Relaxed surfaces of CaSb10O10S6 (C2/c)

Miller indices refer to the conventional cell with roughly a = 25.4 Å, b = 5.7 Å, c = 16.9 Å, beta = 117.6°. A slab's termination, or an adsorbate's site, needn't be the most stable one. Unless it was free, the lattice is the bulk crystal's, which may come from another functional.

A (001) slab with H added as an adsorbate (2 Ca, 1 H, 20 O, 12 S and 20 Sb atoms, net moment 1 μB), relaxed in r2SCAN with the first 42 atoms held:
55
Lattice="5.7211 0 0 -2.8606 12.8008 0 0 0 29.6526" pbc="T T F"
S 0.491 9.258 5.624
O 1.86 5.978 6.322
Sb 2.579 9.089 6.8
Sb 0.069 7.089 6.965
Sb 2.11 4.425 7.401
O 1.52 7.989 8.083
O 3.65 5.038 8.505
O -1.22 7.915 8.57
O 0.804 5.327 8.695
S 4.603 1.287 8.779
S 2.438 10.68 8.792
Sb -2.061 12.792 8.805
Sb -0.638 4.364 9.779
Ca 2.567 6.847 9.778
Sb -0.638 9.33 9.776
S 2.447 2.926 10.717
O 0.661 8.167 10.847
O -1.254 5.868 10.919
O 3.683 8.653 11.089
S -1.412 12.19 11.423
Sb 3.378 0.767 11.565
O 1.459 5.702 11.626
Sb -0.038 6.875 12.202
Sb 2.541 9.707 12.307
Sb 2.213 4.242 12.819
S -0.094 3.396 13.184
O 1.889 8.066 13.296
O -1.889 9.597 13.857
S 2.954 1.466 13.969
Sb 0.647 0.621 14.333
Sb 3.18 7.956 14.846
Sb 0.038 10.788 14.95
O -1.459 11.961 15.526
Sb -0.518 4.096 15.588
S 1.412 5.473 15.729
O 2.038 9.01 16.064
O 1.254 11.795 16.234
O -0.661 9.496 16.306
S 0.413 1.937 16.436
Sb 3.499 0.498 17.373
Sb 0.638 8.333 17.376
Ca 3.154 10.816 17.375
S 3.326 6.796 18.361
O 1.222 9.863 18.519
O -0.815 12.338 18.534
O 2.097 12.633 18.624
S 3.945 3.126 19.154
O -1.59 9.785 19.294
Sb 2.257 4.723 19.4
Sb 0.735 0.786 19.469
Sb 0.139 10.439 20.077
Sb 3.507 8.168 20.367
S 0.131 8.066 21.037
O -2.165 12.31 20.999
H -2.122 12.767 21.845

A (001) slab with H added as an adsorbate (2 Ca, 1 H, 20 O, 12 S and 20 Sb atoms, net moment 1 μB), relaxed in r2SCAN with the first 42 atoms held:
55
Lattice="5.7211 0 0 -2.8606 12.8008 0 0 0 29.6526" pbc="T T F"
S 0.491 9.258 5.624
O 1.86 5.978 6.322
Sb 2.579 9.089 6.8
Sb 0.069 7.089 6.965
Sb 2.11 4.425 7.401
O 1.52 7.989 8.083
O 3.65 5.038 8.505
O -1.22 7.915 8.57
O 0.804 5.327 8.695
S 4.603 1.287 8.779
S 2.438 10.68 8.792
Sb -2.061 12.792 8.805
Sb -0.638 4.364 9.779
Ca 2.567 6.847 9.778
Sb -0.638 9.33 9.776
S 2.447 2.926 10.717
O 0.661 8.167 10.847
O -1.254 5.868 10.919
O 3.683 8.653 11.089
S -1.412 12.19 11.423
Sb 3.378 0.767 11.565
O 1.459 5.702 11.626
Sb -0.038 6.875 12.202
Sb 2.541 9.707 12.307
Sb 2.213 4.242 12.819
S -0.094 3.396 13.184
O 1.889 8.066 13.296
O -1.889 9.597 13.857
S 2.954 1.466 13.969
Sb 0.647 0.621 14.333
Sb 3.18 7.956 14.846
Sb 0.038 10.788 14.95
O -1.459 11.961 15.526
Sb -0.518 4.096 15.588
S 1.412 5.473 15.729
O 2.038 9.01 16.064
O 1.254 11.795 16.234
O -0.661 9.496 16.306
S 0.413 1.937 16.436
Sb 3.499 0.498 17.373
Sb 0.638 8.333 17.376
Ca 3.154 10.816 17.375
S 3.289 7.005 18.27
O 1.166 9.904 18.493
O -0.797 12.329 18.533
O 2.102 12.653 18.63
S 4.313 3.467 18.838
Sb 2.549 4.868 19.41
Sb 0.752 0.788 19.487
O -1.693 9.905 19.486
Sb 0.145 10.444 20.098
Sb 3.511 8.122 20.419
H -2.55 11.538 20.746
S 0.172 8.03 20.936
O -2.205 12.392 21.043

A (001) slab with H added as an adsorbate (2 Ca, 1 H, 20 O, 12 S and 20 Sb atoms, net moment 1 μB), relaxed in r2SCAN with the first 42 atoms held:
55
Lattice="5.7211 0 0 -2.8606 12.8008 0 0 0 29.6526" pbc="T T F"
S 0.491 9.258 5.624
O 1.86 5.978 6.322
Sb 2.579 9.089 6.8
Sb 0.069 7.089 6.965
Sb 2.11 4.425 7.401
O 1.52 7.989 8.083
O 3.65 5.038 8.505
O -1.22 7.915 8.57
O 0.804 5.327 8.695
S 4.603 1.287 8.779
S 2.438 10.68 8.792
Sb -2.061 12.792 8.805
Sb -0.638 4.364 9.779
Ca 2.567 6.847 9.778
Sb -0.638 9.33 9.776
S 2.447 2.926 10.717
O 0.661 8.167 10.847
O -1.254 5.868 10.919
O 3.683 8.653 11.089
S -1.412 12.19 11.423
Sb 3.378 0.767 11.565
O 1.459 5.702 11.626
Sb -0.038 6.875 12.202
Sb 2.541 9.707 12.307
Sb 2.213 4.242 12.819
S -0.094 3.396 13.184
O 1.889 8.066 13.296
O -1.889 9.597 13.857
S 2.954 1.466 13.969
Sb 0.647 0.621 14.333
Sb 3.18 7.956 14.846
Sb 0.038 10.788 14.95
O -1.459 11.961 15.526
Sb -0.518 4.096 15.588
S 1.412 5.473 15.729
O 2.038 9.01 16.064
O 1.254 11.795 16.234
O -0.661 9.496 16.306
S 0.413 1.937 16.436
Sb 3.499 0.498 17.373
Sb 0.638 8.333 17.376
Ca 3.154 10.816 17.375
S 3.178 6.673 18.504
O -0.722 12.188 18.528
O 1.197 9.816 18.556
O 2.08 12.585 18.651
O -1.494 9.553 19.179
S 3.734 2.93 19.319
Sb 2.044 4.546 19.419
Sb 0.707 0.549 19.726
Sb -0.104 10.76 19.971
Sb 3.24 8.242 20.34
O -1.813 11.825 20.814
S -0.381 7.335 21.3
H -0.525 7.959 22.483

A (001) slab with H added as an adsorbate (2 Ca, 1 H, 20 O, 12 S and 20 Sb atoms, net moment 1 μB), relaxed in r2SCAN with the first 42 atoms held:
55
Lattice="5.7211 0 0 -2.8606 12.8008 0 0 0 29.6526" pbc="T T F"
S 0.491 9.258 5.624
O 1.86 5.978 6.322
Sb 2.579 9.089 6.8
Sb 0.069 7.089 6.965
Sb 2.11 4.425 7.401
O 1.52 7.989 8.083
O 3.65 5.038 8.505
O -1.22 7.915 8.57
O 0.804 5.327 8.695
S 4.603 1.287 8.779
S 2.438 10.68 8.792
Sb -2.061 12.792 8.805
Sb -0.638 4.364 9.779
Ca 2.567 6.847 9.778
Sb -0.638 9.33 9.776
S 2.447 2.926 10.717
O 0.661 8.167 10.847
O -1.254 5.868 10.919
O 3.683 8.653 11.089
S -1.412 12.19 11.423
Sb 3.378 0.767 11.565
O 1.459 5.702 11.626
Sb -0.038 6.875 12.202
Sb 2.541 9.707 12.307
Sb 2.213 4.242 12.819
S -0.094 3.396 13.184
O 1.889 8.066 13.296
O -1.889 9.597 13.857
S 2.954 1.466 13.969
Sb 0.647 0.621 14.333
Sb 3.18 7.956 14.846
Sb 0.038 10.788 14.95
O -1.459 11.961 15.526
Sb -0.518 4.096 15.588
S 1.412 5.473 15.729
O 2.038 9.01 16.064
O 1.254 11.795 16.234
O -0.661 9.496 16.306
S 0.413 1.937 16.436
Sb 3.499 0.498 17.373
Sb 0.638 8.333 17.376
Ca 3.154 10.816 17.375
S 3.162 6.686 18.522
O -0.718 12.185 18.527
O 1.2 9.813 18.558
O 2.08 12.588 18.651
O -1.487 9.55 19.181
S 3.793 2.976 19.276
Sb 2.054 4.531 19.38
Sb 0.712 0.543 19.723
Sb -0.1 10.757 19.978
H -0.162 6.626 20.436
Sb 3.21 8.274 20.352
O -1.817 11.818 20.81
S -0.462 7.43 21.473

A (001) slab (2 Ca, 20 O, 12 S and 20 Sb atoms), relaxed in r2SCAN with the first 42 atoms held:
54
Lattice="5.7211 0 0 -2.8606 12.8008 0 0 0 29.6526" pbc="T T F"
S 0.491 9.258 5.624
O 1.86 5.978 6.322
Sb 2.579 9.089 6.8
Sb 0.069 7.089 6.965
Sb 2.11 4.425 7.401
O 1.52 7.989 8.083
O 3.65 5.038 8.505
O -1.22 7.915 8.57
O 0.804 5.327 8.695
S 4.603 1.287 8.779
S 2.438 10.68 8.792
Sb -2.061 12.792 8.805
Sb -0.638 4.364 9.779
Ca 2.567 6.847 9.778
Sb -0.638 9.33 9.776
S 2.447 2.926 10.717
O 0.661 8.167 10.847
O -1.254 5.868 10.919
O 3.683 8.653 11.089
S -1.412 12.19 11.423
Sb 3.378 0.767 11.565
O 1.459 5.702 11.626
Sb -0.038 6.875 12.202
Sb 2.541 9.707 12.307
Sb 2.213 4.242 12.819
S -0.094 3.396 13.184
O 1.889 8.066 13.296
O -1.889 9.597 13.857
S 2.954 1.466 13.969
Sb 0.647 0.621 14.333
Sb 3.18 7.956 14.846
Sb 0.038 10.788 14.95
O -1.459 11.961 15.526
Sb -0.518 4.096 15.588
S 1.412 5.473 15.729
O 2.038 9.01 16.064
O 1.254 11.795 16.234
O -0.661 9.496 16.306
S 0.413 1.937 16.436
Sb 3.499 0.498 17.373
Sb 0.638 8.333 17.376
Ca 3.154 10.816 17.375
Sb 2.059 4.875 18.35
S 3.284 6.986 18.343
S 3.974 3.574 18.377
O -0.802 12.338 18.461
O 1.221 9.748 18.582
O 2.074 12.626 18.645
O -1.518 9.673 19.068
Sb 0.75 0.431 19.757
Sb -0.065 10.57 20.185
Sb 3.153 8.563 20.35
O -1.862 11.676 20.83
S -0.476 8.388 21.514

A (001) slab (2 Ca, 20 O, 12 S and 20 Sb atoms), relaxed in HSE06+D4 with the first 42 atoms held:
54
Lattice="5.7211 0 0 -2.8606 12.8008 0 0 0 29.6526" pbc="T T F"
S 0.491 9.258 5.624
O 1.86 5.978 6.322
Sb 2.579 9.089 6.8
Sb 0.069 7.089 6.965
Sb 2.11 4.425 7.401
O 1.52 7.989 8.083
O 3.65 5.038 8.505
O -1.22 7.915 8.57
O 0.804 5.327 8.695
S 4.603 1.287 8.779
S 2.438 10.68 8.792
Sb -2.061 12.792 8.805
Sb -0.638 4.364 9.779
Ca 2.567 6.847 9.778
Sb -0.638 9.33 9.776
S 2.447 2.926 10.717
O 0.661 8.167 10.847
O -1.254 5.868 10.919
O 3.683 8.653 11.089
S -1.412 12.19 11.423
Sb 3.378 0.767 11.565
O 1.459 5.702 11.626
Sb -0.038 6.875 12.202
Sb 2.541 9.707 12.307
Sb 2.213 4.242 12.819
S -0.094 3.396 13.184
O 1.889 8.066 13.296
O -1.889 9.597 13.857
S 2.954 1.466 13.969
Sb 0.647 0.621 14.333
Sb 3.18 7.956 14.846
Sb 0.038 10.788 14.95
O -1.459 11.961 15.526
Sb -0.518 4.096 15.588
S 1.412 5.473 15.729
O 2.038 9.01 16.064
O 1.254 11.795 16.234
O -0.661 9.496 16.306
S 0.413 1.937 16.436
Sb 3.499 0.498 17.373
Sb 0.638 8.333 17.376
Ca 3.154 10.816 17.375
S 4.002 3.601 18.25
Sb 2.072 4.885 18.248
S 3.3 6.99 18.257
O -0.801 12.342 18.436
O 1.224 9.734 18.577
O 2.072 12.63 18.638
O -1.511 9.656 19.03
Sb 0.757 0.416 19.731
Sb -0.067 10.54 20.154
Sb 3.171 8.51 20.272
O -1.842 11.662 20.79
S -0.45 8.33 21.408

A (001) slab (2 Ca, 20 O, 12 S and 20 Sb atoms), relaxed in r2SCAN with the first 27 atoms held:
54
Lattice="5.7211 0 0 -2.8606 12.8008 0 0 0 29.6526" pbc="T T F"
S 0.491 9.258 5.624
O 1.86 5.977 6.322
Sb 2.579 9.089 6.8
Sb 0.069 7.089 6.965
Sb 2.11 4.425 7.401
O 1.52 7.989 8.083
O 3.65 5.038 8.505
O -1.22 7.915 8.57
O 0.804 5.327 8.695
S 4.603 1.287 8.778
S 2.438 10.68 8.792
Sb -2.061 12.792 8.805
Sb -0.638 4.364 9.779
Ca 2.567 6.847 9.778
Sb -0.638 9.33 9.776
S 2.447 2.926 10.717
O 0.661 8.167 10.847
O -1.254 5.868 10.919
O 3.683 8.653 11.089
S -1.412 12.19 11.423
Sb 3.378 0.767 11.565
O 1.459 5.702 11.626
Sb -0.038 6.875 12.202
Sb 2.541 9.707 12.307
Sb 2.213 4.242 12.819
S -0.094 3.396 13.184
O 1.889 8.066 13.296
O -1.915 9.639 13.87
S 2.867 1.44 14.019
Sb 0.508 0.771 14.309
Sb 3.118 8.074 14.927
Sb -0.144 10.927 14.988
O -1.701 12.024 15.51
Sb -0.785 4.032 15.876
O 1.851 9.092 16.048
S 1.366 5.264 16.15
O -0.861 9.582 16.297
O 0.986 11.845 16.395
S 0.261 1.913 16.485
Sb 0.433 8.45 17.407
Ca 2.94 10.881 17.368
Sb 3.413 0.584 17.537
S 4.184 3.817 18.398
Sb 2.043 4.914 18.541
S 3.048 7.126 18.461
O 1.035 9.844 18.608
O -0.923 12.427 18.583
O 1.961 12.652 18.776
O -1.705 9.798 19.124
Sb 0.628 0.494 19.875
Sb -0.216 10.651 20.241
Sb 2.965 8.723 20.441
O -1.968 11.753 20.964
S -0.655 8.464 21.562

A (001) slab with CO added as an adsorbate (1 C, 4 Ca, 41 O, 24 S and 40 Sb atoms), relaxed in r2SCAN with the first 54 atoms held:
110
Lattice="11.4423 0 0 -2.8606 12.8008 0 0 0 29.6526" pbc="T T F"
S 0.491 9.258 5.624
S 6.212 9.258 5.624
O 1.86 5.977 6.322
O 7.582 5.977 6.322
Sb 2.579 9.089 6.8
Sb 8.301 9.089 6.8
Sb 0.069 7.089 6.965
Sb 5.79 7.089 6.965
Sb 2.11 4.425 7.401
Sb 7.831 4.425 7.401
O 1.52 7.989 8.083
O 7.241 7.989 8.083
O 3.65 5.038 8.505
O 9.371 5.038 8.505
O -1.22 7.915 8.57
O 4.502 7.915 8.57
O 0.804 5.327 8.695
O 6.525 5.327 8.695
S 4.603 1.287 8.778
S 10.324 1.287 8.778
S 2.438 10.68 8.792
S 8.159 10.68 8.792
Sb -2.061 12.792 8.805
Sb 3.66 12.792 8.805
Sb -0.638 4.364 9.779
Sb 5.083 4.364 9.779
Ca 2.567 6.847 9.778
Ca 8.288 6.847 9.778
Sb -0.638 9.33 9.776
Sb 5.083 9.33 9.776
S 2.447 2.926 10.717
S 8.168 2.926 10.717
O 0.661 8.167 10.847
O 6.383 8.167 10.847
O -1.254 5.868 10.919
O 4.467 5.868 10.919
O 3.683 8.653 11.089
O 9.404 8.653 11.089
S -1.412 12.19 11.423
S 4.309 12.19 11.423
Sb 3.378 0.767 11.565
Sb 9.099 0.767 11.565
O 1.459 5.702 11.626
O 7.18 5.702 11.626
Sb -0.038 6.875 12.202
Sb 5.683 6.875 12.202
Sb 2.541 9.707 12.307
Sb 8.262 9.707 12.307
Sb 2.213 4.242 12.819
Sb 7.934 4.242 12.819
S -0.094 3.396 13.184
S 5.628 3.396 13.184
O 1.889 8.066 13.296
O 7.61 8.066 13.296
O -1.934 9.651 13.893
O 3.799 9.652 13.878
S 2.864 1.451 14.017
S 8.593 1.473 14.008
Sb 6.255 0.748 14.297
Sb 0.499 0.787 14.3
Sb 3.131 8.078 14.927
Sb 8.795 8.088 14.96
Sb -0.178 10.915 14.984
Sb 5.61 10.894 15.018
O -1.706 12.042 15.523
O 4.059 12.039 15.517
Sb 4.928 4.047 15.777
Sb -0.816 4.109 15.886
S 7.004 5.365 16.033
O 7.54 9.169 16.043
S 1.358 5.303 16.13
O 1.843 9.084 16.055
O -0.866 9.592 16.344
O 4.864 9.592 16.326
S 6.003 1.951 16.444
O 0.973 11.823 16.385
O 6.725 11.886 16.402
S 0.228 1.969 16.467
Ca 2.957 10.895 17.341
Sb 3.428 0.671 17.384
Sb 0.429 8.402 17.369
Ca 8.66 10.927 17.428
Sb 9.063 0.644 17.464
Sb 6.228 8.488 17.509
S 4.137 3.76 18.366
S 9.895 3.912 18.355
Sb 7.787 5.154 18.447
S 3.091 7.107 18.406
S 8.736 7.318 18.357
Sb 2.045 4.911 18.521
O 4.76 12.472 18.54
O -0.995 12.658 18.495
O 1.035 9.812 18.611
O 6.748 9.983 18.64
O 1.92 12.727 18.681
O 10.487 0.018 18.783
O 3.977 9.812 19.134
O -1.702 10.075 19.327
Sb 0.588 0.924 19.566
Sb 6.287 0.588 19.801
Sb 0.037 10.732 20.114
Sb 5.427 10.754 20.212
Sb 3.055 8.615 20.446
Sb 8.749 9.289 20.911
O 3.627 11.843 20.888
O -2.025 12.301 20.997
S 5.147 8.482 21.538
C 8.551 11.469 21.644
S -0.441 8.913 21.772
O 7.751 11.852 22.447

A (001) slab with CO added as an adsorbate (1 C, 4 Ca, 41 O, 24 S and 40 Sb atoms), relaxed in r2SCAN with the first 54 atoms held:
110
Lattice="11.4423 0 0 -2.8606 12.8008 0 0 0 29.6526" pbc="T T F"
S 0.491 9.258 5.624
S 6.212 9.258 5.624
O 1.86 5.977 6.322
O 7.582 5.977 6.322
Sb 2.579 9.089 6.8
Sb 8.301 9.089 6.8
Sb 0.069 7.089 6.965
Sb 5.79 7.089 6.965
Sb 2.11 4.425 7.401
Sb 7.831 4.425 7.401
O 1.52 7.989 8.083
O 7.241 7.989 8.083
O 3.65 5.038 8.505
O 9.371 5.038 8.505
O -1.22 7.915 8.57
O 4.502 7.915 8.57
O 0.804 5.327 8.695
O 6.525 5.327 8.695
S 4.603 1.287 8.778
S 10.324 1.287 8.778
S 2.438 10.68 8.792
S 8.159 10.68 8.792
Sb -2.061 12.792 8.805
Sb 3.66 12.792 8.805
Sb -0.638 4.364 9.779
Sb 5.083 4.364 9.779
Ca 2.567 6.847 9.778
Ca 8.288 6.847 9.778
Sb -0.638 9.33 9.776
Sb 5.083 9.33 9.776
S 2.447 2.926 10.717
S 8.168 2.926 10.717
O 0.661 8.167 10.847
O 6.383 8.167 10.847
O -1.254 5.868 10.919
O 4.467 5.868 10.919
O 3.683 8.653 11.089
O 9.404 8.653 11.089
S -1.412 12.19 11.423
S 4.309 12.19 11.423
Sb 3.378 0.767 11.565
Sb 9.099 0.767 11.565
O 1.459 5.702 11.626
O 7.18 5.702 11.626
Sb -0.038 6.875 12.202
Sb 5.683 6.875 12.202
Sb 2.541 9.707 12.307
Sb 8.262 9.707 12.307
Sb 2.213 4.242 12.819
Sb 7.934 4.242 12.819
S -0.094 3.396 13.184
S 5.628 3.396 13.184
O 1.889 8.066 13.296
O 7.61 8.066 13.296
O -1.919 9.639 13.876
O 3.814 9.64 13.866
S 2.823 1.44 14
S 8.575 1.468 13.997
Sb 0.492 0.643 14.211
Sb 6.199 0.831 14.264
Sb 3.15 8.074 14.908
Sb 8.819 8.113 14.975
Sb -0.158 10.845 15.033
Sb 5.598 10.98 14.988
O -1.718 11.984 15.496
O 4.027 12.067 15.484
Sb -0.79 3.975 15.747
Sb 4.844 4.032 16.076
O 1.874 9.073 16.052
O 7.552 9.156 16.073
S 0.159 1.821 16.327
S 6.989 5.281 16.289
O -0.866 9.51 16.335
O 4.862 9.639 16.298
S 1.357 5.035 16.364
O 0.949 11.816 16.432
O 6.706 11.885 16.413
S 5.958 1.9 16.483
Ca 2.968 10.932 17.311
Sb 9.086 0.732 17.398
Sb 0.558 8.265 17.393
Sb 3.422 0.61 17.516
Sb 6.13 8.556 17.459
Ca 8.652 11.013 17.456
S 9.835 3.762 18.407
S 8.843 7.2 18.408
S 4.171 3.793 18.54
S 2.848 7.147 18.516
Sb 7.779 4.985 18.636
O 0.94 9.835 18.561
O 6.827 9.936 18.643
O 4.842 12.55 18.567
O -0.958 12.604 18.633
O 10.561 0.215 18.681
Sb 1.746 4.238 18.707
O 1.961 12.652 18.771
O 4.083 9.944 19.084
O -1.881 10.127 19.443
Sb 0.666 1.132 19.535
Sb 6.352 0.594 19.821
Sb -0.027 10.459 20.172
Sb 5.53 10.794 20.227
Sb 3.062 8.73 20.332
Sb 8.719 8.618 20.441
O 3.808 11.895 20.959
S -0.43 8.229 21.224
S 5.194 8.483 21.421
O -2.436 11.127 22.612
C 8.795 11.424 23.718
O 8.583 11.729 24.814

A (001) slab (4 Ca, 40 O, 24 S and 40 Sb atoms), relaxed in r2SCAN with the first 54 atoms held:
108
Lattice="11.4423 0 0 -2.8606 12.8008 0 0 0 29.6526" pbc="T T F"
S 0.491 9.258 5.624
S 6.212 9.258 5.624
O 1.86 5.977 6.322
O 7.582 5.977 6.322
Sb 2.579 9.089 6.8
Sb 8.301 9.089 6.8
Sb 0.069 7.089 6.965
Sb 5.79 7.089 6.965
Sb 2.11 4.425 7.401
Sb 7.831 4.425 7.401
O 1.52 7.989 8.083
O 7.241 7.989 8.083
O 3.65 5.038 8.505
O 9.371 5.038 8.505
O -1.22 7.915 8.57
O 4.502 7.915 8.57
O 0.804 5.327 8.695
O 6.525 5.327 8.695
S 4.603 1.287 8.778
S 10.324 1.287 8.778
S 2.438 10.68 8.792
S 8.159 10.68 8.792
Sb -2.061 12.792 8.805
Sb 3.66 12.792 8.805
Sb -0.638 4.364 9.779
Sb 5.083 4.364 9.779
Ca 2.567 6.847 9.778
Ca 8.288 6.847 9.778
Sb -0.638 9.33 9.776
Sb 5.083 9.33 9.776
S 2.447 2.926 10.717
S 8.168 2.926 10.717
O 0.661 8.167 10.847
O 6.383 8.167 10.847
O -1.254 5.868 10.919
O 4.467 5.868 10.919
O 3.683 8.653 11.089
O 9.404 8.653 11.089
S -1.412 12.19 11.423
S 4.309 12.19 11.423
Sb 3.378 0.767 11.565
Sb 9.099 0.767 11.565
O 1.459 5.702 11.626
O 7.18 5.702 11.626
Sb -0.038 6.875 12.202
Sb 5.683 6.875 12.202
Sb 2.541 9.707 12.307
Sb 8.262 9.707 12.307
Sb 2.213 4.242 12.819
Sb 7.934 4.242 12.819
S -0.094 3.396 13.184
S 5.628 3.396 13.184
O 1.889 8.066 13.296
O 7.61 8.066 13.296
O -1.917 9.641 13.872
O 3.804 9.643 13.871
S 2.867 1.456 14.017
S 8.589 1.46 14.016
Sb 0.511 0.769 14.304
Sb 6.234 0.774 14.305
Sb 3.115 8.076 14.927
Sb 8.837 8.076 14.928
Sb -0.14 10.925 14.988
Sb 5.58 10.93 14.988
O -1.692 12.028 15.509
O 4.031 12.032 15.513
Sb -0.782 4.03 15.871
Sb 4.944 4.036 15.873
O 1.849 9.095 16.047
O 7.57 9.097 16.049
S 1.371 5.26 16.146
S 7.092 5.269 16.152
O -0.861 9.585 16.299
O 4.864 9.591 16.3
O 0.991 11.843 16.394
O 6.717 11.852 16.389
S 0.259 1.91 16.482
S 5.994 1.92 16.482
Sb 0.433 8.455 17.413
Sb 6.154 8.457 17.411
Ca 2.944 10.881 17.37
Ca 8.663 10.885 17.366
Sb 3.421 0.589 17.529
Sb 9.143 0.59 17.532
S 4.184 3.814 18.396
S 9.91 3.823 18.398
S 3.055 7.131 18.445
Sb 2.047 4.921 18.536
Sb 7.767 4.914 18.545
S 8.758 7.136 18.474
O 1.04 9.848 18.61
O 6.759 9.855 18.606
O -0.914 12.442 18.585
O 4.815 12.422 18.582
O 1.973 12.659 18.767
O 7.69 12.66 18.773
O -1.702 9.81 19.124
O 4.02 9.802 19.13
Sb 0.633 0.507 19.873
Sb 6.361 0.504 19.864
Sb -0.214 10.664 20.242
Sb 5.509 10.663 20.238
Sb 2.984 8.705 20.441
Sb 8.68 8.748 20.445
O -1.961 11.766 20.963
O 3.763 11.77 20.96
S -0.666 8.489 21.577
S 5.081 8.456 21.558

A (001) slab (4 Ca, 40 O, 24 S and 40 Sb atoms), relaxed in HSE06+D4 with the first 54 atoms held:
108
Lattice="11.4423 0 0 -2.8606 12.8008 0 0 0 29.6526" pbc="T T F"
S 0.491 9.258 5.624
S 6.212 9.258 5.624
O 1.86 5.977 6.322
O 7.582 5.977 6.322
Sb 2.579 9.089 6.8
Sb 8.301 9.089 6.8
Sb 0.069 7.089 6.965
Sb 5.79 7.089 6.965
Sb 2.11 4.425 7.401
Sb 7.831 4.425 7.401
O 1.52 7.989 8.083
O 7.241 7.989 8.083
O 3.65 5.038 8.505
O 9.371 5.038 8.505
O -1.22 7.915 8.57
O 4.502 7.915 8.57
O 0.804 5.327 8.695
O 6.525 5.327 8.695
S 4.603 1.287 8.778
S 10.324 1.287 8.778
S 2.438 10.68 8.792
S 8.159 10.68 8.792
Sb -2.061 12.792 8.805
Sb 3.66 12.792 8.805
Sb -0.638 4.364 9.779
Sb 5.083 4.364 9.779
Ca 2.567 6.847 9.778
Ca 8.288 6.847 9.778
Sb -0.638 9.33 9.776
Sb 5.083 9.33 9.776
S 2.447 2.926 10.717
S 8.168 2.926 10.717
O 0.661 8.167 10.847
O 6.383 8.167 10.847
O -1.254 5.868 10.919
O 4.467 5.868 10.919
O 3.683 8.653 11.089
O 9.404 8.653 11.089
S -1.412 12.19 11.423
S 4.309 12.19 11.423
Sb 3.378 0.767 11.565
Sb 9.099 0.767 11.565
O 1.459 5.702 11.626
O 7.18 5.702 11.626
Sb -0.038 6.875 12.202
Sb 5.683 6.875 12.202
Sb 2.541 9.707 12.307
Sb 8.262 9.707 12.307
Sb 2.213 4.242 12.819
Sb 7.934 4.242 12.819
S -0.094 3.396 13.184
S 5.628 3.396 13.184
O 1.889 8.066 13.296
O 7.61 8.066 13.296
O -1.893 9.614 13.821
O 3.828 9.614 13.821
S 2.852 1.486 13.974
S 8.573 1.486 13.974
Sb 0.503 0.792 14.225
Sb 6.224 0.792 14.225
Sb 3.138 8.06 14.883
Sb 8.859 8.06 14.883
Sb -0.152 10.929 14.868
Sb 5.569 10.929 14.868
O -1.7 12.028 15.378
O 4.021 12.028 15.378
Sb -0.812 4.038 15.768
Sb 4.909 4.038 15.768
S 1.324 5.287 16.019
S 7.045 5.287 16.019
O 1.876 9.104 15.96
O 7.597 9.104 15.96
O -0.831 9.593 16.185
O 4.89 9.593 16.185
O 0.986 11.863 16.244
O 6.707 11.863 16.244
S 0.258 1.942 16.389
S 5.979 1.942 16.389
Ca 2.934 10.906 17.225
Ca 8.655 10.906 17.225
Sb 0.447 8.465 17.283
Sb 6.168 8.465 17.283
Sb 3.401 0.597 17.376
Sb 9.122 0.597 17.376
S 4.122 3.797 18.266
S 9.844 3.797 18.266
S 3.076 7.119 18.275
S 8.797 7.119 18.275
Sb 2.018 4.939 18.387
Sb 7.739 4.939 18.387
O -0.942 12.458 18.396
O 4.779 12.458 18.396
O 1.058 9.841 18.482
O 6.779 9.841 18.482
O 1.942 12.673 18.616
O 7.663 12.673 18.616
O -1.685 9.803 18.934
O 4.036 9.803 18.934
Sb 0.619 0.491 19.697
Sb 6.34 0.491 19.697
Sb -0.216 10.648 20.076
Sb 5.505 10.648 20.076
Sb 2.98 8.72 20.224
Sb 8.701 8.72 20.224
O -1.974 11.744 20.766
O 3.747 11.744 20.766
S -0.633 8.455 21.326
S 5.088 8.455 21.326
